Relaxed surfaces of Gd2Co3P4 (P-4m2)

Miller indices refer to the conventional cell with roughly a = 3.8 Å, c = 9.3 Å. A slab's termination, or an adsorbate's site, needn't be the most stable one. Unless it was free, the lattice is the bulk crystal's, which may come from another functional.

A (001) slab (3 Co, 2 Gd and 4 P atoms, net moment 14.8 μB), relaxed in RPBE with the first 5 atoms held:
9
Lattice="3.892 0 0 0 3.892 0 0 0 23.4115" pbc="T T F"
Gd 0 1.946 6.695
P 1.946 0 7.436
Co 1.946 1.946 8.654
P 0 1.946 9.733
Gd 1.946 0 10.849
P 0 1.946 12.168
Co 0 0 13.326
Co 1.946 1.946 13.274
P 1.946 0 14.37

A (001) slab (3 Co, 2 Gd and 4 P atoms, net moment 14.7 μB), relaxed in RPBE with the first 5 atoms held:
9
Lattice="3.892 0 0 0 3.892 0 0 0 23.4115" pbc="T T F"
P 1.946 0 6.561
Co 0 0 7.603
Co 1.946 1.946 7.656
P 0 1.946 8.77
Gd 1.946 0 10.063
P 0 1.946 11.133
Co 1.946 1.946 12.199
P 1.946 0 13.427
Gd 0 1.946 14.164

A (001) slab with C added as an adsorbate (1 C, 6 Co, 4 Gd and 8 P atoms, net moment 29.9 μB), relaxed in RPBE with the first 10 atoms held:
19
Lattice="3.892 3.892 0 -3.892 3.892 0 0 0 23.4115" pbc="T T F"
P -1.946 3.892 6.561
P 1.946 3.892 6.561
Co 0 0 7.603
Co 0 3.892 7.603
Co -1.946 1.946 7.656
Co 1.946 1.946 7.656
P 0 1.946 8.77
P 0 5.838 8.77
Gd -1.946 3.892 10.063
Gd 1.946 3.892 10.063
P 0.001 1.907 11.179
P 0.001 5.877 11.179
Co -1.948 1.95 12.239
Co -1.948 5.834 12.239
P -1.913 3.892 13.257
P 1.839 3.892 13.505
Gd -0.004 1.889 14.405
Gd -0.004 5.895 14.405
C -2.326 3.892 14.958

A (001) slab with CH3 added as an adsorbate (1 C, 6 Co, 4 Gd, 3 H and 8 P atoms, net moment 29.3 μB), relaxed in RPBE with the first 10 atoms held:
22
Lattice="3.892 3.892 0 -3.892 3.892 0 0 0 23.4115" pbc="T T F"
Gd 0 1.946 6.695
Gd 0 5.838 6.695
P -1.946 3.892 7.436
P 1.946 3.892 7.436
Co -1.946 1.946 8.654
Co 1.946 1.946 8.654
P 0 1.946 9.733
P 0 5.838 9.733
Gd -1.946 3.892 10.849
Gd 1.946 3.892 10.849
P -0.001 1.945 12.179
P 0.001 5.837 12.179
Co -1.946 1.958 13.287
Co -3.88 3.891 13.346
Co -0.012 3.891 13.346
Co -1.946 5.827 13.284
P 1.946 3.89 14.353
P -1.946 3.897 14.46
C -1.946 3.914 16.326
H -1.946 2.88 16.695
H -2.844 4.434 16.684
H -1.048 4.434 16.684
